Relaxed point defects in Ga3STe2 (Cm)

Each is one defect in a periodic cell, named by the atoms that it adds and removes. Nearby atoms may have rearranged, and its site needn't be the most stable one. Unless it was free, the lattice is the bulk crystal's, which may come from another functional.

One interstitial Te atom (Ga24S8Te17, charge +2), loosely relaxed in r2SCAN+rVV10:
49
Lattice="-5.7603 5.8597 8.34 -5.7603 -5.8597 8.34 7.7629 5.8597 8.3262" pbc="T T T"
S 0.083 -0.024 2.409
Te -2.459 3.965 5.717
Te 1.063 1.988 5.762
S -2.413 -0.025 5.942
Te 4.323 4.082 5.912
Ga -1.346 1.855 6.829
Ga -4.541 -0.004 6.933
Ga -1.335 -1.839 6.958
Ga -4.728 4.062 7.093
Ga -4.765 -4.018 7.155
Ga 1.978 4.072 7.158
Ga -1.265 1.91 9.219
Ga -1.222 -1.972 9.379
Ga -4.652 -0.016 9.355
Ga -4.738 -4.053 9.603
Ga -4.736 4.041 9.556
Ga 2.062 4.088 9.587
Ga -1.135 5.81 9.636
Ga 5.73 5.801 9.759
S -2.389 -0.025 10.018
Te 0.949 1.968 10.682
S 0.94 5.812 10.715
Te -5.805 1.931 10.753
Te -2.384 3.746 10.79
Te -5.717 -1.912 10.86
Te 4.344 3.899 10.925
Te -1.981 0.81 12.517
Te -4.739 3.886 14.101
Te 1.924 3.864 14.097
Te 1.941 7.869 14.119
Te -8.202 1.897 14.204
S -1.396 5.905 14.382
S -4.872 0.025 14.513
Te -1.453 2.035 14.973
Ga -3.512 5.858 15.415
Ga -0.366 7.725 15.416
Ga -6.98 -0.066 15.512
Ga -0.196 4.313 15.561
Ga 0.02 -0.09 15.691
Ga -4.05 1.866 15.673
Ga -3.497 5.846 17.864
Ga -0.408 7.744 17.891
Ga -0.305 4.129 17.98
Ga -3.859 1.832 18.076
S -1.428 5.927 18.949
Te -1.41 1.991 19.123
Te -8.132 1.972 19.155
Te -4.818 3.988 19.244
S -3.811 5.895 22.752

One interstitial Te atom (Ga24S8Te17, charge -2), loosely relaxed in r2SCAN+rVV10:
49
Lattice="-5.7603 5.8597 8.34 -5.7603 -5.8597 8.34 7.7629 5.8597 8.3262" pbc="T T T"
S 0.041 -0.039 2.401
Te 0.784 1.608 5.498
Te 4.375 3.887 5.774
Te -2.383 3.797 6.116
S -2.505 -0.081 6.153
Ga 1.794 3.916 6.353
Ga -4.83 -4.104 7.234
Ga -1.463 -1.878 7.237
Ga -4.556 -0.046 7.249
Ga -1.278 1.629 7.29
Ga -4.78 4.014 7.265
Te 1.196 3.328 8.71
Ga 2.874 5.2 9.249
Ga -4.726 -4.1 9.655
Ga -1.435 -1.893 9.675
Ga -4.557 -0.049 9.66
Ga -4.722 4.005 9.668
Ga -0.805 5.65 9.652
Ga -1.273 1.557 9.793
Ga 5.657 5.785 9.764
S -2.556 -0.17 10.799
Te -2.339 3.799 10.824
Te -5.842 -1.993 10.893
Te -5.822 1.92 10.889
S 1.024 6.019 10.983
Te 4.449 3.887 11.149
Te 0.754 1.551 11.474
S -4.899 0.122 14.169
Te -8.243 1.854 14.339
Te 1.891 3.886 14.32
Te -1.499 1.947 14.418
Te -4.858 3.843 14.391
Te 1.91 7.784 14.353
S -1.508 5.871 14.557
Ga -6.801 -0.054 15.573
Ga -3.827 1.658 15.627
Ga -0.435 4.07 15.595
Ga -3.649 5.921 15.585
Ga -0.475 7.708 15.578
Ga -0.287 -0.069 15.664
Ga -0.426 4.076 18.003
Ga -0.452 7.754 18.021
Ga -3.88 1.858 18.051
Ga -3.646 6.028 18.05
S -1.479 5.894 19.022
Te -8.15 1.822 19.199
Te -1.447 1.994 19.24
Te -4.829 3.944 19.212
S -3.869 5.794 22.891

One interstitial Te atom (Ga24S8Te17, charge -4), loosely relaxed in r2SCAN+rVV10:
49
Lattice="-5.7603 5.8597 8.34 -5.7603 -5.8597 8.34 7.7629 5.8597 8.3262" pbc="T T T"
S 0.031 -0.041 2.361
S -2.034 0.257 5.938
Te 1.309 2.03 5.851
Te 4.556 3.938 5.975
Te -2.356 4.018 5.974
Ga -1.251 -1.575 7.118
Ga -1.009 1.967 7.111
Ga -4.783 -3.779 7.194
Ga -4.743 4.06 7.188
Ga 2.202 4.143 7.161
Ga -3.584 1.071 7.849
S -3.963 -1.166 8.389
Ga -6.041 -0.287 8.993
Ga -1.748 -1.6 9.501
Ga -1.479 1.858 9.508
Ga -1.099 5.953 9.52
Ga -4.85 -3.97 9.649
Ga -4.739 3.974 9.605
Ga 2.082 4.07 9.59
Ga 5.715 5.872 9.647
S 0.944 5.848 10.647
Te 1.027 1.994 10.765
Te -2.348 4.021 10.774
Te -5.702 1.888 10.892
Te 4.371 3.973 10.907
Te 4.241 7.658 10.961
Te -5.978 -2.141 11.197
Te -2.183 0.144 11.329
Te 1.806 3.834 14.007
Te -8.144 2.113 14.291
Te -4.635 3.94 14.262
S -4.725 0.038 14.412
Te -1.372 2.003 14.368
Te 2.099 7.716 14.382
S -1.26 5.868 14.581
Ga -6.82 0.143 15.456
Ga 0.008 0.085 15.547
Ga -3.684 1.8 15.549
Ga -3.365 5.874 15.562
Ga -0.15 4.102 15.674
Ga -0.197 7.652 15.663
Ga -3.775 1.809 17.963
Ga -3.506 5.83 17.97
Ga -0.428 3.903 18.091
Ga -0.306 7.675 18.075
S -1.411 5.829 19.048
Te -8.167 2.015 19.095
Te -4.788 3.887 19.158
S -3.691 5.927 22.825

One interstitial Te atom (Ga24S8Te17, charge +1, atomic moments summing to 0.6 μB), loosely relaxed in r2SCAN+rVV10:
49
Lattice="-5.7603 5.8597 8.34 -5.7603 -5.8597 8.34 7.7629 5.8597 8.3262" pbc="T T T"
S 0.07 -0.025 2.395
Te -2.447 3.966 5.741
Te 1.057 1.988 5.784
Te 4.358 3.987 5.9
S -2.411 -0.013 5.958
Ga -4.542 0.009 6.947
Ga -1.346 1.86 6.87
Ga -1.328 -1.84 6.962
Ga -4.763 -4.027 7.145
Ga -4.735 4.064 7.096
Ga 2.011 4.087 7.146
Ga -1.271 1.927 9.264
Ga -1.231 -1.965 9.375
Ga -4.657 -0.003 9.357
Ga -4.739 4.039 9.544
Ga -4.744 -4.057 9.589
Ga 2.056 4.093 9.568
Ga -1.127 5.844 9.582
Ga 5.722 5.786 9.728
S -2.4 -0.026 10.037
Te 0.966 1.975 10.697
S 0.928 5.81 10.717
Te -5.782 1.931 10.788
Te -2.382 3.834 10.77
Te -5.72 -1.913 10.851
Te 4.342 3.889 10.913
Te -2.036 0.85 12.506
Te -4.728 3.89 14.109
Te 1.922 3.871 14.117
Te 1.932 7.868 14.131
Te -8.205 1.915 14.174
S -1.39 5.898 14.369
S -4.847 0.031 14.463
Te -1.45 2.018 14.972
Ga -3.495 5.858 15.423
Ga -6.946 -0.029 15.486
Ga -0.373 7.706 15.47
Ga -0.216 4.31 15.57
Ga 0.002 -0.129 15.66
Ga -4.048 1.857 15.668
Ga -3.485 5.856 17.857
Ga -0.385 7.693 17.918
Ga -0.322 4.121 17.987
Ga -3.872 1.823 18.074
S -1.438 5.897 18.999
Te -8.141 1.978 19.143
Te -1.416 1.97 19.122
Te -4.818 3.998 19.229
S -3.814 5.891 22.74

One interstitial Te atom (Ga24S8Te17, charge -1, atomic moments summing to 0.6 μB), loosely relaxed in r2SCAN+rVV10:
49
Lattice="-5.7603 5.8597 8.34 -5.7603 -5.8597 8.34 7.7629 5.8597 8.3262" pbc="T T T"
S 0.01 -0.032 2.368
Te 0.782 1.622 5.502
Te 4.441 3.924 5.726
Te -2.392 3.813 6.083
S -2.488 -0.078 6.167
Ga 1.877 3.923 6.295
Ga -4.804 -4.087 7.238
Ga -1.454 -1.89 7.235
Ga -4.555 -0.049 7.243
Ga -1.308 1.658 7.273
Ga -4.763 4.001 7.274
Te 1.324 3.286 8.65
Ga -4.759 -4.074 9.653
Ga -1.43 -1.894 9.665
Ga -4.565 -0.05 9.65
Ga -4.729 3.997 9.676
Ga 2.652 5.083 9.729
Ga -0.947 5.742 9.697
Ga 5.647 5.835 9.724
Ga -1.287 1.6 9.776
S -2.545 -0.15 10.759
Te -5.861 -1.974 10.898
Te -5.844 1.916 10.887
Te -2.363 3.814 10.861
S 0.892 6.039 11.085
Te 4.527 3.916 11.188
Te 0.745 1.486 11.429
S -4.903 0.093 14.184
Te -8.227 1.846 14.338
Te 1.899 3.878 14.304
Te 1.927 7.784 14.341
Te -1.488 1.937 14.394
Te -4.85 3.832 14.368
S -1.483 5.865 14.522
Ga -3.617 5.898 15.548
Ga -0.466 7.715 15.541
Ga -6.812 -0.072 15.591
Ga -0.199 -0.04 15.616
Ga -3.834 1.661 15.597
Ga -0.426 4.066 15.583
Ga -3.84 1.778 18.038
Ga -0.436 4.1 17.994
Ga -3.628 5.975 18.015
Ga -0.461 7.745 17.988
S -1.484 5.913 19.026
Te -8.192 1.858 19.229
Te -4.803 3.892 19.174
Te -1.432 2.004 19.255
S -3.832 5.8 22.892

One interstitial Te atom (Ga24S8Te17, charge -3, atomic moments summing to 0.6 μB), loosely relaxed in r2SCAN+rVV10:
49
Lattice="-5.7603 5.8597 8.34 -5.7603 -5.8597 8.34 7.7629 5.8597 8.3262" pbc="T T T"
S -0.018 -0.041 2.383
Te 0.94 1.657 5.295
Te 4.402 3.881 5.789
S -2.508 -0.108 6.121
Te -2.319 3.7 6.166
Ga 1.8 3.918 6.298
Ga -1.464 -1.852 7.243
Ga -4.797 -4.113 7.252
Ga -4.495 -0.054 7.279
Ga -4.7 3.989 7.3
Ga -1.078 1.487 7.374
Te 1.112 3.324 8.642
Ga 2.819 5.182 9.202
Ga -4.743 -4.098 9.674
Ga -1.456 -1.851 9.685
Ga -4.526 -0.052 9.694
Ga -4.686 4.018 9.712
Ga -0.853 5.662 9.666
Ga 5.6 5.775 9.744
Ga -1.441 1.599 9.899
Te -5.89 -1.987 10.879
S -2.6 -0.241 10.94
Te -5.832 1.921 10.88
Te -2.391 3.925 11.015
S 1.014 6.019 10.963
Te 4.403 3.863 11.114
Te 0.74 1.592 11.46
S -4.898 0.146 14.175
Te 1.913 3.876 14.35
Te -8.224 1.839 14.356
Te -1.482 1.93 14.421
Te -4.864 3.876 14.397
Te 1.951 7.774 14.385
S -1.473 5.861 14.525
Ga -3.666 6.019 15.515
Ga -6.806 -0.105 15.578
Ga -0.24 -0.085 15.648
Ga -3.827 1.682 15.623
Ga -0.426 4.067 15.573
Ga -0.449 7.685 15.562
Ga -3.904 1.873 18.044
Ga -0.457 4.073 17.976
Ga -3.712 6.079 17.99
Ga -0.46 7.738 18
S -1.521 5.891 18.976
Te -8.14 1.836 19.174
Te -1.472 1.994 19.221
Te -4.834 3.976 19.192
S -3.82 5.771 22.917

One interstitial S atom (Ga24S9Te16, charge +2), relaxed in r2SCAN+rVV10:
49
Lattice="-5.7603 5.8597 8.34 -5.7603 -5.8597 8.34 7.7629 5.8597 8.3262" pbc="T T T"
S -0.037 0.002 2.345
S -2.64 0.019 5.534
Te 1.097 1.945 5.778
Te 4.362 3.908 5.899
Te -2.42 3.908 5.989
Ga -1.344 -1.616 6.513
Ga -1.341 1.608 6.575
Ga -4.83 -4.043 7.132
Ga -4.463 -0.014 7.104
Ga -4.836 4.055 7.139
Ga 2.016 4.076 7.125
S -0.865 -0.099 8.358
Ga -1.025 5.886 9.542
Ga -4.837 -4.047 9.555
Ga -4.469 -0.012 9.59
Ga -4.829 4.054 9.556
Ga 2.012 4.076 9.559
Ga 5.651 5.868 9.56
Ga -1.347 1.604 10.144
Ga -1.336 -1.601 10.218
Te -2.404 3.92 10.686
S 0.99 5.863 10.682
Te -5.814 -1.942 10.82
Te -5.822 1.943 10.796
Te 4.357 3.898 10.78
Te 1.095 1.956 10.913
S -2.665 0.025 11.179
Te -4.671 3.893 14.046
Te 1.95 3.922 14.204
Te 1.951 7.793 14.234
Te -8.193 1.951 14.29
Te -1.411 1.964 14.258
S -1.399 5.858 14.333
S -4.773 0.003 14.356
Ga -6.796 0.018 15.48
Ga -0.097 0.008 15.475
Ga -3.775 1.807 15.465
Ga -0.378 4.087 15.465
Ga -3.456 5.826 15.454
Ga -0.391 7.635 15.46
Ga -3.774 1.805 17.905
Ga -0.38 4.083 17.885
Ga -3.454 5.833 17.907
Ga -0.398 7.637 17.882
S -1.392 5.857 19.02
Te -8.194 1.96 19.073
Te -1.42 1.98 19.114
Te -4.641 3.906 19.33
S -3.795 5.866 22.684

One interstitial S atom (Ga24S9Te16, charge -2), loosely relaxed in r2SCAN+rVV10:
49
Lattice="-5.7603 5.8597 8.34 -5.7603 -5.8597 8.34 7.7629 5.8597 8.3262" pbc="T T T"
S 0.018 0.032 2.255
Te 1.004 1.931 5.663
Te -2.438 3.953 5.82
S -2.418 0.001 5.983
Ga -1.276 1.819 6.968
Ga -4.806 -4.019 7.114
Ga -1.316 -1.753 7.075
Ga -4.454 0.01 7.105
Ga -4.749 4.073 7.085
Ga 0.758 4.002 7.541
S 2.867 4.642 8.186
Ga -1.253 1.938 9.403
Ga -4.742 -4.016 9.528
Ga -1.325 -1.73 9.501
Ga -4.412 0.013 9.521
Ga -4.719 4.102 9.506
Ga -1.028 5.844 9.49
Ga 5.666 5.76 9.458
Ga 2.217 4.235 10.244
S -2.332 0.091 10.57
Te -5.763 1.969 10.705
Te -2.375 3.949 10.747
Te -5.781 -1.908 10.775
Te 1.012 1.956 10.849
S 0.877 6.024 10.89
Te 4.678 3.936 11.16
Te -1.201 -1.987 13.774
S -5.008 0.069 14.146
Te -8.253 2.043 14.232
Te -4.742 3.86 14.223
Te 1.915 3.947 14.202
Te 1.973 7.79 14.246
Te -1.456 1.883 14.266
S -1.412 5.878 14.363
Ga -0.145 -0.203 15.333
Ga -0.479 7.82 15.349
Ga -6.93 0.08 15.407
Ga -0.436 4.052 15.43
Ga -3.535 5.916 15.353
Ga -3.817 1.514 15.454
Ga -0.36 4.089 17.846
Ga -3.443 5.943 17.776
Ga -0.411 7.792 17.821
Ga -3.798 1.78 17.861
S -1.38 5.921 18.895
Te -1.39 1.928 19.02
Te -4.714 3.992 19.047
Te -8.154 2.033 19.067
S -3.744 5.888 22.68

One interstitial S atom (Ga24S9Te16, charge -4), loosely relaxed in r2SCAN+rVV10:
49
Lattice="-5.7603 5.8597 8.34 -5.7603 -5.8597 8.34 7.7629 5.8597 8.3262" pbc="T T T"
S 0.031 -0.047 2.348
S -2.054 0.256 5.938
Te 1.274 2.032 5.868
Te 4.55 3.916 6.003
Te -2.347 4.017 6.008
Ga -1.269 -1.563 7.14
Ga -1.041 1.947 7.146
Ga -4.781 -3.784 7.212
Ga -4.749 4.052 7.186
Ga 2.19 4.129 7.175
Ga -3.598 1.104 7.862
S -3.951 -1.153 8.429
Ga -6.052 -0.291 8.988
Ga -1.737 -1.504 9.531
Ga -1.382 1.813 9.566
Ga -4.74 3.945 9.601
Ga 2.092 4.08 9.604
Ga -1.124 5.982 9.561
Ga -4.846 -3.961 9.661
Ga 5.707 5.901 9.652
S 0.942 5.859 10.645
Te 1.071 2.006 10.815
Te -2.351 3.995 10.777
Te -5.695 1.874 10.908
Te 4.397 3.969 10.907
S -2.015 0.181 10.999
Te 4.237 7.706 10.962
Te -6 -2.163 11.206
Te 1.813 3.832 14.024
Te -1.398 1.94 14.286
Te -8.145 2.118 14.313
Te -4.65 3.935 14.264
Te 2.095 7.734 14.347
S -4.743 0.025 14.436
S -1.287 5.847 14.581
Ga -6.835 0.151 15.492
Ga -3.682 1.8 15.533
Ga -0.003 0.077 15.55
Ga -0.214 4.016 15.609
Ga -3.395 5.876 15.559
Ga -0.175 7.603 15.667
Ga -3.766 1.817 17.954
Ga -0.413 3.922 18.049
Ga -3.506 5.842 17.969
Ga -0.299 7.661 18.083
S -1.415 5.816 19.044
Te -8.178 2.084 19.127
Te -4.786 3.896 19.149
S -3.698 5.931 22.836

One interstitial S atom (Ga24S9Te16, charge -1, atomic moments summing to 0.6 μB), loosely relaxed in r2SCAN+rVV10:
49
Lattice="-5.7603 5.8597 8.34 -5.7603 -5.8597 8.34 7.7629 5.8597 8.3262" pbc="T T T"
S 0.01 0.026 2.255
Te 0.961 1.926 5.697
Te -2.435 3.932 5.81
S -2.421 0.004 6.001
Ga -1.338 1.812 7.013
Ga -4.812 -4.034 7.098
Ga -1.341 -1.764 7.094
Ga -4.478 0.018 7.104
Ga -4.757 4.087 7.079
Ga 1.042 4.125 7.165
S 2.914 4.61 8.248
Ga -4.759 -4.023 9.514
Ga -1.311 -1.756 9.522
Ga -4.447 0.01 9.518
Ga -1.318 1.865 9.46
Ga -4.723 4.095 9.502
Ga 5.663 5.757 9.476
Ga -1.035 5.85 9.525
Ga 2.177 4.195 10.298
S -2.361 0.054 10.583
Te -5.772 1.973 10.713
Te -5.777 -1.918 10.782
Te -2.377 3.931 10.753
Te 0.965 1.941 10.863
S 0.876 6.025 10.886
Te 4.653 3.919 11.181
Te -1.22 -1.987 13.777
S -4.967 0.154 14.095
Te -4.77 3.928 14.193
Te 1.929 3.94 14.193
Te 1.974 7.813 14.235
Te -1.435 1.907 14.259
Te -8.216 1.987 14.264
S -1.412 5.892 14.366
Ga -0.157 -0.198 15.344
Ga -6.901 0.02 15.424
Ga -3.82 1.69 15.412
Ga -0.415 4.067 15.429
Ga -3.499 5.924 15.402
Ga -0.469 7.826 15.358
Ga -3.789 1.759 17.844
Ga -0.354 4.085 17.845
Ga -3.454 5.937 17.821
Ga -0.421 7.789 17.833
S -1.384 5.911 18.903
Te -1.4 1.931 19.016
Te -8.164 1.996 19.058
Te -4.704 3.967 19.064
S -3.764 5.884 22.66

One interstitial S atom (Ga24S9Te16, charge -3, atomic moments summing to 0.5 μB), loosely relaxed in r2SCAN+rVV10:
49
Lattice="-5.7603 5.8597 8.34 -5.7603 -5.8597 8.34 7.7629 5.8597 8.3262" pbc="T T T"
S 0.032 0.03 2.225
Te 1.008 1.961 5.696
Te -2.445 3.93 5.791
S -2.418 0.001 5.953
Ga -1.278 1.818 6.971
Ga -4.804 -4.026 7.088
Ga -1.353 -1.767 7.055
Ga -4.464 -0.015 7.063
Ga -4.744 4.079 7.068
Ga 0.743 4.02 7.651
S 2.885 4.573 8.309
Ga -1.199 1.968 9.408
Ga 5.655 5.757 9.447
Ga -4.724 -4.014 9.502
Ga -1.312 -1.74 9.489
Ga -4.409 0.007 9.478
Ga -4.707 4.093 9.489
Ga -1.027 5.866 9.507
Ga 2.28 4.229 10.43
S -2.331 0.086 10.527
Te -5.781 -1.903 10.737
Te -5.763 1.952 10.667
Te -2.374 3.954 10.75
Te 1.029 1.92 10.892
S 0.872 6.023 10.932
Te 4.832 3.946 11.206
Te -1.226 -1.974 13.784
S -5.015 0.041 14.24
Te -8.265 2.041 14.167
Te -4.77 3.863 14.193
Te 1.901 3.921 14.155
Te 1.982 7.806 14.219
Te -1.464 1.89 14.263
S -1.424 5.892 14.358
Ga -0.148 -0.202 15.33
Ga -0.468 7.835 15.346
Ga -7.013 0.09 15.423
Ga -0.435 4.061 15.417
Ga -3.547 5.92 15.35
Ga -3.848 1.587 15.456
Ga -0.374 4.094 17.83
Ga -3.476 5.95 17.767
Ga -0.438 7.819 17.818
Ga -3.805 1.729 17.876
S -1.399 5.924 18.866
Te -1.377 1.932 18.997
Te -4.691 3.975 19.023
Te -8.167 2.058 19.074
S -3.749 5.881 22.647

Ga in place of one Te atom (Ga25S8Te15, charge +1), relaxed in r2SCAN+rVV10:
48
Lattice="-5.7603 5.8597 8.34 -5.7603 -5.8597 8.34 7.7629 5.8597 8.3262" pbc="T T T"
S -0.021 0.021 2.332
Te 0.913 1.926 5.812
Te -2.416 3.912 5.891
S -2.427 -0.009 6.061
Ga 4.32 3.908 6.651
Ga 1.933 4.019 7.037
Ga -1.369 -1.834 7.097
Ga -4.511 -0.01 7.103
Ga -1.376 1.796 7.115
Ga -4.753 4.061 7.126
Ga -4.718 -4.041 7.152
Ga -1.382 -1.811 9.535
Ga 1.882 4.049 9.501
Ga 5.667 5.953 9.542
Ga -4.74 -4.046 9.593
Ga -4.523 0.027 9.552
Ga -1.385 1.815 9.562
Ga -4.762 4.088 9.567
Ga -1.151 5.91 9.568
S -2.439 -0.001 10.599
S 0.93 5.871 10.64
Te 4.298 3.957 10.715
Te -5.824 -1.927 10.779
Te -5.828 1.99 10.783
Te 0.938 1.953 10.839
Te -2.418 3.932 10.801
Te -1.423 1.829 14.172
Te -8.187 1.962 14.171
Te -4.777 3.878 14.203
Te 1.951 3.892 14.219
Te 1.949 7.821 14.194
S -4.839 0.01 14.378
S -1.419 5.794 14.393
Ga -0.01 -0.045 15.427
Ga -0.4 3.944 15.42
Ga -3.525 5.869 15.425
Ga -0.339 7.571 15.395
Ga -6.9 0.038 15.463
Ga -3.742 1.768 15.457
Ga -3.77 1.799 17.907
Ga -0.412 4.027 17.866
Ga -3.558 5.877 17.867
Ga -0.396 7.71 17.868
S -1.438 5.875 18.868
Te -4.81 3.918 19.147
Te -8.178 2.007 19.218
Te -1.445 1.988 19.186
S -3.72 5.894 22.715

Ga in place of one Te atom (Ga25S8Te15, charge +3), loosely relaxed in r2SCAN+rVV10:
48
Lattice="-5.7603 5.8597 8.34 -5.7603 -5.8597 8.34 7.7629 5.8597 8.3262" pbc="T T T"
S -0.024 0.009 2.23
Te 1.006 2.007 5.77
Te -2.419 3.937 5.823
S -2.41 0.023 5.982
Ga -1.377 -1.795 7.05
Ga -4.707 -3.998 7.079
Ga -4.49 0.013 7.054
Ga -1.368 1.83 7.055
Ga -4.744 4.04 7.095
Ga 1.742 4.084 7.159
Ga 4.27 3.869 7.783
Ga -4.726 -4.013 9.513
Ga -1.402 -1.813 9.485
Ga -4.51 0.001 9.498
Ga -1.413 1.795 9.503
Ga -4.74 4.038 9.53
Ga -1.2 5.947 9.53
Ga 1.672 4.059 9.623
Ga 5.644 5.899 9.643
S -2.444 -0.01 10.563
Te 4.249 3.862 10.625
Te -5.834 -1.935 10.736
S 0.876 5.939 10.667
Te 0.897 1.894 10.844
Te -5.756 1.963 10.839
Te -2.407 3.929 10.767
Te -1.465 1.845 14.107
Te -8.191 1.991 14.084
Te 1.964 3.924 14.133
Te 1.933 7.86 14.114
Te -4.775 3.936 14.152
S -4.83 0.025 14.352
S -1.397 5.889 14.355
Ga -6.941 0.068 15.423
Ga -3.784 1.826 15.427
Ga -0.373 4 15.36
Ga -3.507 5.905 15.4
Ga -0.026 0.179 15.46
Ga -0.204 7.493 15.491
Ga -0.394 3.993 17.805
Ga -3.555 5.858 17.829
Ga -3.812 1.824 17.863
Ga -0.287 7.528 17.987
S -1.456 5.785 18.897
Te -1.468 1.949 19.128
Te -4.825 3.931 19.113
Te -8.205 2.02 19.187
S -3.803 5.866 22.717

Ga in place of one Te atom (Ga25S8Te15, charge -3), loosely relaxed in r2SCAN+rVV10:
48
Lattice="-5.7603 5.8597 8.34 -5.7603 -5.8597 8.34 7.7629 5.8597 8.3262" pbc="T T T"
S -0.071 -0.073 2.271
Te 0.964 1.937 5.782
Te -2.448 3.939 5.78
Te 4.348 3.906 5.848
S -2.438 -0.011 6.012
Ga -1.4 1.812 7.019
Ga 1.986 4.052 7.048
Ga -1.38 -1.793 7.092
Ga -4.778 4.042 7.11
Ga -4.79 -4.031 7.296
Ga -4.521 -0.029 7.277
Ga -1.385 -1.791 9.524
Ga -1.416 1.794 9.457
Ga -4.852 3.992 9.533
Ga 1.981 4.05 9.481
Ga -1.162 5.899 9.481
Ga 5.638 5.87 9.549
Ga -4.686 -0.467 9.746
Ga -5.078 -3.725 9.765
S -2.388 0.022 10.558
S 0.933 5.847 10.553
Te 0.919 1.977 10.732
Te -2.443 3.914 10.705
Te 4.3 3.914 10.744
Te -5.818 1.885 10.799
Ga -5.808 -1.97 11.421
Te -8.221 1.974 14.198
Te -1.399 1.97 14.207
Te -4.79 3.919 14.183
Te 1.955 3.901 14.192
Te 1.949 7.787 14.196
S -4.782 0.036 14.349
S -1.413 5.841 14.405
Ga -6.893 0.02 15.391
Ga -0.119 0.008 15.459
Ga -3.732 1.827 15.452
Ga -3.497 5.874 15.452
Ga -0.378 7.649 15.462
Ga -0.334 4.05 15.629
Ga -3.725 1.805 17.882
Ga -3.477 5.859 17.87
Ga -0.386 7.639 17.903
Ga 0.082 4.1 18.095
S -1.449 5.869 18.946
Te -8.208 1.969 19.062
Te -1.414 1.968 19.109
Te -4.795 3.912 19.109
S -3.808 5.872 22.733

Ga in place of one Te atom (Ga25S8Te15, charge +2, atomic moments summing to 0.6 μB), relaxed in r2SCAN+rVV10:
48
Lattice="-5.7603 5.8597 8.34 -5.7603 -5.8597 8.34 7.7629 5.8597 8.3262" pbc="T T T"
S -0.05 -0.002 2.213
Te 1.01 2.009 5.8
Te -2.395 3.937 5.842
S -2.393 0.024 5.995
Ga -4.698 -3.997 7.085
Ga -1.369 -1.795 7.066
Ga -4.475 0.03 7.064
Ga -1.344 1.825 7.077
Ga -4.731 4.039 7.088
Ga 1.793 4.124 7.169
Ga 4.278 3.868 7.611
Ga -4.748 -4.019 9.516
Ga -1.414 -1.809 9.497
Ga -4.523 0.013 9.507
Ga -1.41 1.79 9.523
Ga -4.755 4.026 9.518
Ga -1.194 5.945 9.542
Ga 1.584 4.065 9.604
Ga 5.622 5.875 9.594
Te 4.228 3.824 10.497
S -2.458 -0.012 10.582
Te -5.841 -1.936 10.738
S 0.844 5.939 10.732
Te -2.425 3.928 10.768
Te 0.883 1.887 10.882
Te -5.763 1.966 10.861
Te -1.468 1.868 14.131
Te -8.179 1.998 14.096
Te 1.972 7.847 14.1
Te -4.758 3.944 14.195
Te 1.971 3.931 14.151
S -4.833 0.042 14.332
S -1.4 5.899 14.326
Ga -6.912 0.071 15.432
Ga -0.012 0.154 15.421
Ga -0.375 4.046 15.371
Ga -3.484 5.922 15.424
Ga -3.784 1.809 15.453
Ga -0.19 7.514 15.473
Ga -0.413 4.012 17.816
Ga -3.837 1.793 17.891
Ga -3.544 5.877 17.855
Ga -0.269 7.465 17.941
S -1.463 5.776 18.954
Te -1.464 1.934 19.105
Te -4.833 3.927 19.11
Te -8.225 2.019 19.184
S -3.771 5.875 22.7

Ga in place of one Te atom (Ga25S8Te15, charge -2, atomic moments summing to 0.5 μB), loosely relaxed in r2SCAN+rVV10:
48
Lattice="-5.7603 5.8597 8.34 -5.7603 -5.8597 8.34 7.7629 5.8597 8.3262" pbc="T T T"
S -0.069 -0.116 2.313
Te 0.95 1.961 5.763
Te -2.439 3.928 5.788
Te 4.358 3.908 5.855
S -2.458 -0.008 6.055
Ga -1.393 1.816 7.036
Ga 1.987 4.056 7.043
Ga -1.382 -1.796 7.109
Ga -4.777 4.044 7.096
Ga -4.767 -4.08 7.285
Ga -4.515 -0.021 7.317
Ga -1.386 -1.807 9.542
Ga -1.382 1.825 9.471
Ga -4.818 3.996 9.523
Ga 1.99 4.056 9.478
Ga -1.149 5.89 9.483
Ga 5.644 5.867 9.554
Ga -4.951 -3.951 9.751
Ga -4.544 -0.248 9.796
S -2.32 0.044 10.611
S 0.937 5.845 10.556
Te -2.437 3.92 10.721
Te -5.823 1.931 10.824
Te 0.934 1.995 10.755
Te 4.303 3.92 10.752
Ga -5.808 -1.992 10.911
Te -8.22 1.973 14.208
Te -1.403 1.977 14.23
Te -4.799 3.925 14.182
Te 1.957 7.765 14.228
S -4.796 0.017 14.315
Te 1.951 3.897 14.298
S -1.406 5.838 14.408
Ga -6.89 0.015 15.391
Ga -3.756 1.81 15.425
Ga -3.505 5.892 15.424
Ga -0.111 0.009 15.462
Ga -0.383 7.649 15.472
Ga -0.378 4.051 15.649
Ga -3.747 1.792 17.856
Ga -3.517 5.893 17.853
Ga -0.39 7.644 17.91
Ga -0.192 4.11 18.124
S -1.508 5.912 18.99
Te -8.175 1.944 19.114
Te -1.457 1.93 19.136
Te -4.784 3.914 19.09
S -3.806 5.868 22.715

Ga in place of one S atom (Ga25S7Te16, charge +1), loosely relaxed in r2SCAN+rVV10:
48
Lattice="-5.7603 5.8597 8.34 -5.7603 -5.8597 8.34 7.7629 5.8597 8.3262" pbc="T T T"
S -0.079 -0.026 2.309
Te -2.457 3.839 5.842
Te 1.046 1.851 5.936
Te 4.323 3.834 5.909
S -2.463 0.004 6.077
Ga -4.774 -4.113 7.146
Ga -1.346 -1.778 7.126
Ga -1.347 1.771 7.134
Ga -4.805 4.012 7.113
Ga 1.958 4.047 7.073
Ga -4.52 0.018 7.201
Ga -1.199 5.901 9.391
Ga 1.995 4.01 9.494
Ga -4.812 -4.077 9.582
Ga -1.363 -1.774 9.562
Ga -4.501 0.018 9.63
Ga -1.368 1.777 9.567
Ga -4.83 4.022 9.562
Ga 5.609 5.865 9.555
S 0.914 5.885 10.45
S -2.413 0.004 10.687
Te -2.424 3.946 10.733
Te 0.95 1.982 10.836
Te 4.289 3.947 10.823
Te -5.786 -1.962 10.857
Te -5.819 1.964 10.904
Ga -0.405 5.625 12.791
Te -8.225 2.017 14.175
Te -1.418 2.01 14.237
Te -4.722 4.005 14.224
S -4.819 -0.001 14.319
Te 1.746 7.711 14.301
Te 1.83 3.931 14.384
Ga -6.937 0.01 15.323
Ga -3.796 1.819 15.389
Ga -0.129 -0.015 15.468
Ga -3.088 5.849 15.535
Ga -0.6 4.18 15.645
Ga -0.634 7.476 15.621
Ga -3.753 1.886 17.818
Ga -3.452 5.872 17.977
Ga -0.434 4.102 18.092
Ga -0.444 7.607 18.073
Te -8.191 1.96 19.115
Te -1.474 1.926 19.18
Te -4.799 3.913 19.173
S -1.455 5.856 19.243
S -3.821 5.83 22.703
